Relaxed structures: P63mc CdS(10-10) on P4/nbm BaAl2Te4(100)

2 cells of CdS(10-10) on 1 of BaAl2Te4(100), with [0001] along [001]; the film is strained by +2.9% and −0.6% in the plane and −1.4% along its normal. The learned potential PET-MAD placed the film on the substrate, for up to three pairs of terminations. DFT then relaxed up to 6 Å on each side of the interface, with the rest of the substrate held and the rest of the film rigid, and the same atoms of each slab alone.

The interface (10 Al, 5 Ba, 24 Cd, 24 S and 20 Te atoms), relaxed in r2SCAN+rVV10:
83
Lattice="6.7176 0 0 0 8.5429 0 0 0 56" pbc="T T F"
Te 1.679 2.79 7.442
Te 5.042 5.761 7.441
Al 3.36 4.275 8.829
Al 6.717 4.273 8.802
Ba 6.716 0 9.051
Te 5.037 2.844 10.286
Te 1.68 5.702 10.286
Te 1.693 1.444 11.754
Te 5.026 7.101 11.751
Al 0 0 13.176
Al 3.359 0 13.176
Ba 0 4.271 13.176
Te 5.028 1.436 14.612
Te 1.69 7.107 14.612
Te 1.69 2.836 16.012
Te 5.028 5.707 16.012
Ba 0 0 17.447
Al 0 4.271 17.447
Al 3.359 4.271 17.447
Te 5.028 2.836 18.883
Te 1.69 5.707 18.883
Te 1.69 1.436 20.283
Te 5.028 7.107 20.283
Al 0 0 21.719
Al 3.359 0 21.719
Ba 0 4.271 21.719
Te 5.028 1.407 23.182
Te 1.686 7.123 23.163
Te 5.125 5.739 24.508
Te 1.585 2.729 24.552
Al 3.378 4.219 25.727
Al 0.041 4.311 26.032
Ba 0.023 8.505 26.141
Te 1.9 5.787 27.154
Te 4.933 2.861 27.339
S 0.513 7.94 29.498
S 0.755 3.494 29.727
Cd 3.224 3.558 29.766
Cd 2.896 7.789 30.118
Cd 6.713 5.69 30.669
S 4.048 1.358 30.811
S 4.122 5.715 30.765
Cd 6.617 1.451 30.855
Cd 3.272 1.415 33.224
S 0.728 5.688 33.157
Cd 3.277 5.671 33.193
S 0.736 1.391 33.254
S 4.107 3.545 34.301
Cd 6.659 3.534 34.332
S 4.107 7.816 34.301
Cd 6.659 7.805 34.332
S 0.749 3.541 36.739
Cd 3.301 3.537 36.708
S 0.749 7.812 36.739
Cd 3.301 7.808 36.708
S 4.107 1.409 37.843
S 4.107 5.68 37.843
Cd 6.659 1.398 37.874
Cd 6.659 5.669 37.874
Cd 3.301 1.401 40.25
Cd 3.301 5.673 40.25
S 0.749 1.405 40.281
S 0.749 5.676 40.281
S 4.107 3.545 41.384
Cd 6.659 3.534 41.415
S 4.107 7.816 41.384
Cd 6.659 7.805 41.415
S 0.749 3.541 43.822
Cd 3.301 3.537 43.791
S 0.749 7.812 43.822
Cd 3.301 7.808 43.791
S 4.069 1.403 44.94
Cd 6.614 1.404 44.882
S 4.069 5.675 44.94
Cd 6.614 5.675 44.882
S 0.686 1.405 47.317
S 0.686 5.676 47.317
Cd 3.285 1.403 47.412
Cd 3.285 5.674 47.412
Cd 6.224 3.539 47.888
Cd 6.224 7.811 47.888
S 3.913 3.539 48.58
S 3.913 7.81 48.58

The strained slab of P63mc CdS(10-10) alone (24 Cd and 24 S atoms), relaxed in r2SCAN+rVV10:
48
Lattice="6.7176 0 0 0 8.5429 0 0 0 33.6" pbc="T T F"
S 0.567 3.537 7.282
S 0.567 7.807 7.283
Cd 2.879 3.539 7.974
Cd 2.878 7.811 7.974
Cd 6.654 1.401 8.448
Cd 6.653 5.672 8.448
S 4.056 1.404 8.543
S 4.054 5.675 8.543
S 0.719 1.398 10.925
S 0.719 5.668 10.926
Cd 3.263 1.404 10.978
Cd 3.263 5.676 10.978
S 4.115 3.541 12.039
S 4.115 7.812 12.039
Cd 6.668 3.53 12.07
Cd 6.668 7.801 12.07
Cd 3.31 3.534 14.446
Cd 3.31 7.805 14.446
S 0.757 3.537 14.477
S 0.757 7.809 14.477
S 4.115 1.405 15.581
Cd 6.668 1.394 15.612
S 4.115 5.677 15.581
Cd 6.668 5.666 15.612
S 0.757 1.401 18.019
Cd 3.31 1.398 17.988
S 0.757 5.673 18.019
Cd 3.31 5.669 17.988
S 4.115 3.541 19.122
S 4.115 7.812 19.122
Cd 6.668 3.53 19.153
Cd 6.668 7.801 19.153
Cd 3.31 3.534 21.529
Cd 3.31 7.805 21.529
S 0.757 3.537 21.56
S 0.757 7.809 21.56
Cd 6.623 1.4 22.62
Cd 6.623 5.672 22.62
S 4.078 1.4 22.678
S 4.078 5.671 22.678
S 0.695 1.401 25.055
S 0.695 5.673 25.055
Cd 3.293 1.399 25.15
Cd 3.293 5.671 25.15
Cd 6.233 3.536 25.626
Cd 6.233 7.808 25.626
S 3.922 3.535 26.318
S 3.922 7.807 26.318
